Relaxed point defects in BaAgTeF (R-3m)

Each is one defect in a periodic cell, named by the atoms that it adds and removes. Nearby atoms may have rearranged, and its site needn't be the most stable one. Unless it was free, the lattice is the bulk crystal's, which may come from another functional.

One interstitial H atom (Ag14Ba14F14HTe14, charge +1), loosely relaxed in r2SCAN+rVV10:
57
Lattice="9.2027 7.9698 0 -2.3007 11.9547 0 0 5.3132 11.5918" pbc="T T T"
F -0.051 5.33 0.859
F 4.564 5.3 0.903
F 2.279 9.298 0.88
F 6.89 9.266 0.877
F -0.004 13.273 0.883
F 4.569 13.282 0.866
F 6.875 17.279 0.869
Ba -0.02 2.676 1.713
Ba 2.244 6.649 1.736
Ba -0.026 10.633 1.734
Ba 4.562 10.628 1.721
Ba 6.862 14.652 1.705
Ba 4.558 18.595 1.737
Ba 2.268 14.604 1.754
Te 6.856 12.014 3.811
Te 2.252 4.008 3.869
Te -0.043 7.981 3.872
Te 4.522 7.973 3.859
Te 2.275 11.953 3.886
Te 4.537 15.948 3.878
Te 6.847 19.965 3.877
Ag 6.811 9.358 4.593
Ag -0.047 5.34 4.835
Ag 0.013 13.344 4.82
Ag 4.556 13.313 4.85
Ag 6.838 17.238 4.768
Ag 2.24 9.314 4.872
Ag 2.239 17.286 4.856
Ag -1.528 11.472 6.474
Ag 6.978 12.164 6.609
Ag 4.497 7.833 6.701
Ag 0.02 7.943 6.732
Ag 2.305 11.89 6.741
Ag 4.586 15.807 6.726
Ag 0.044 15.914 6.708
H 5.821 20.103 7.403
Te 4.556 21.282 7.511
Te 0.05 5.286 7.713
Te 2.317 9.26 7.739
Te 4.637 13.164 7.723
Te 0.026 13.289 7.747
Te 2.338 17.206 7.724
Te 6.86 17.177 7.725
Ba -0.023 10.583 9.845
Ba 2.32 6.6 9.865
Ba 4.564 10.579 9.908
Ba 2.344 14.571 9.87
Ba 6.918 14.553 9.865
Ba 4.583 18.569 9.855
Ba 6.903 22.574 9.854
F 6.82 19.944 10.648
F -0.005 7.941 10.696
F 2.319 11.903 10.707
F 6.885 11.876 10.687
F -0.021 15.892 10.701
F 4.606 15.953 10.691
F 2.328 19.92 10.703

One interstitial H atom (Ag14Ba14F14HTe14, charge -1), relaxed in r2SCAN+rVV10:
57
Lattice="9.2027 7.9698 0 -2.3007 11.9547 0 0 5.3132 11.5918" pbc="T T T"
H 6.897 11.95 0.046
F 4.59 5.31 0.904
F 0.121 5.393 0.948
F 2.267 9.286 0.891
F 0.022 13.259 0.894
F 6.913 17.301 0.891
F 6.9 9.153 0.955
F 4.456 13.343 0.953
Ba -0.127 2.75 1.703
Ba -0.002 10.629 1.728
Ba 4.721 10.695 1.704
Ba 6.888 14.458 1.691
Ba 2.331 6.683 1.751
Ba 2.232 14.614 1.762
Ba 4.615 18.551 1.751
Te -0.055 7.967 3.838
Te 6.909 19.994 3.842
Te 2.261 3.993 3.902
Te 4.619 8.006 3.889
Te 2.314 11.913 3.878
Te 4.601 15.897 3.861
Te 6.886 11.962 4.031
Ag 2.302 17.273 4.833
Ag 6.861 17.329 4.775
Ag 0.003 5.355 4.91
Ag 2.258 9.24 4.867
Ag 6.913 9.278 4.925
Ag 0.038 13.287 4.863
Ag 4.541 13.283 4.92
Ag 0.041 7.962 6.702
Ag 4.596 15.911 6.725
Ag 6.89 19.928 6.704
Ag 4.56 7.98 6.756
Ag 2.342 12.008 6.751
Ag -0.003 15.929 6.788
Ag 6.931 11.896 6.899
Te 6.911 17.253 7.631
Te 2.281 9.339 7.743
Te -0.023 13.248 7.734
Te 2.332 17.262 7.722
Te -0.001 5.35 7.776
Te 4.643 13.291 7.791
Te 4.592 21.184 7.788
Ba 2.358 6.641 9.869
Ba -0.111 10.567 9.937
Ba 4.598 10.622 9.88
Ba 2.261 14.576 9.867
Ba 4.706 18.507 9.946
Ba 6.888 22.62 9.872
Ba 6.91 14.743 9.951
F 0.136 7.915 10.695
F 6.888 11.936 10.73
F 2.307 11.951 10.723
F 0.004 15.942 10.706
F 4.469 15.862 10.694
F 2.284 19.942 10.733
F 6.904 20.066 10.687

One interstitial H atom (Ag14Ba14F14HTe14, atomic moments summing to 0.6 μB), loosely relaxed in r2SCAN+rVV10:
57
Lattice="9.2027 7.9698 0 -2.3007 11.9547 0 0 5.3132 11.5918" pbc="T T T"
F 4.562 13.293 0.798
F 6.866 17.259 0.809
F -0.019 5.27 0.854
F 4.554 5.308 0.89
F 2.262 9.305 0.868
F 6.894 9.262 0.868
F -0.043 13.25 0.859
Ba -0.038 2.638 1.713
Ba 2.23 6.641 1.708
Ba -0.068 10.616 1.694
Ba 4.557 10.643 1.679
Ba 2.254 14.606 1.693
Ba 6.845 14.611 1.746
Ba 4.57 18.577 1.706
Te 2.23 3.994 3.845
Te -0.064 7.983 3.849
Te 4.531 7.983 3.806
Te 2.233 11.946 3.811
Te 6.84 11.939 3.826
Te 4.51 15.922 3.848
Te 6.842 19.92 3.902
Ag -0.093 5.332 4.825
Ag 2.234 9.304 4.834
Ag 6.827 9.276 4.763
Ag -0.054 13.303 4.815
Ag 4.532 13.26 4.825
Ag 2.211 17.29 4.821
Ag 6.798 17.255 4.811
Ag 4.508 7.889 6.647
Ag 0.097 7.842 6.697
Ag 2.436 11.86 6.658
Ag 6.938 12.072 6.672
Ag 0.094 15.897 6.69
Ag 4.616 15.908 6.699
Ag 7.153 19.767 6.729
Te 6.68 9.418 7.587
Te 0.073 5.221 7.695
Te 2.29 9.264 7.702
Te 0.169 13.265 7.67
Te 4.621 13.28 7.701
Te 6.965 17.098 7.666
Te 2.348 17.26 7.69
H 6.404 20.191 8.271
Ba 4.679 18.641 9.738
Ba 6.894 22.443 9.745
Ba 2.315 6.608 9.829
Ba -0.028 10.604 9.815
Ba 6.936 14.532 9.843
Ba 4.531 10.641 9.874
Ba 2.336 14.631 9.851
F -0.003 7.937 10.685
F 6.861 11.911 10.679
F 2.258 11.958 10.686
F 0.005 15.906 10.667
F 4.632 15.927 10.663
F 2.258 19.943 10.673
F 6.945 19.87 10.765
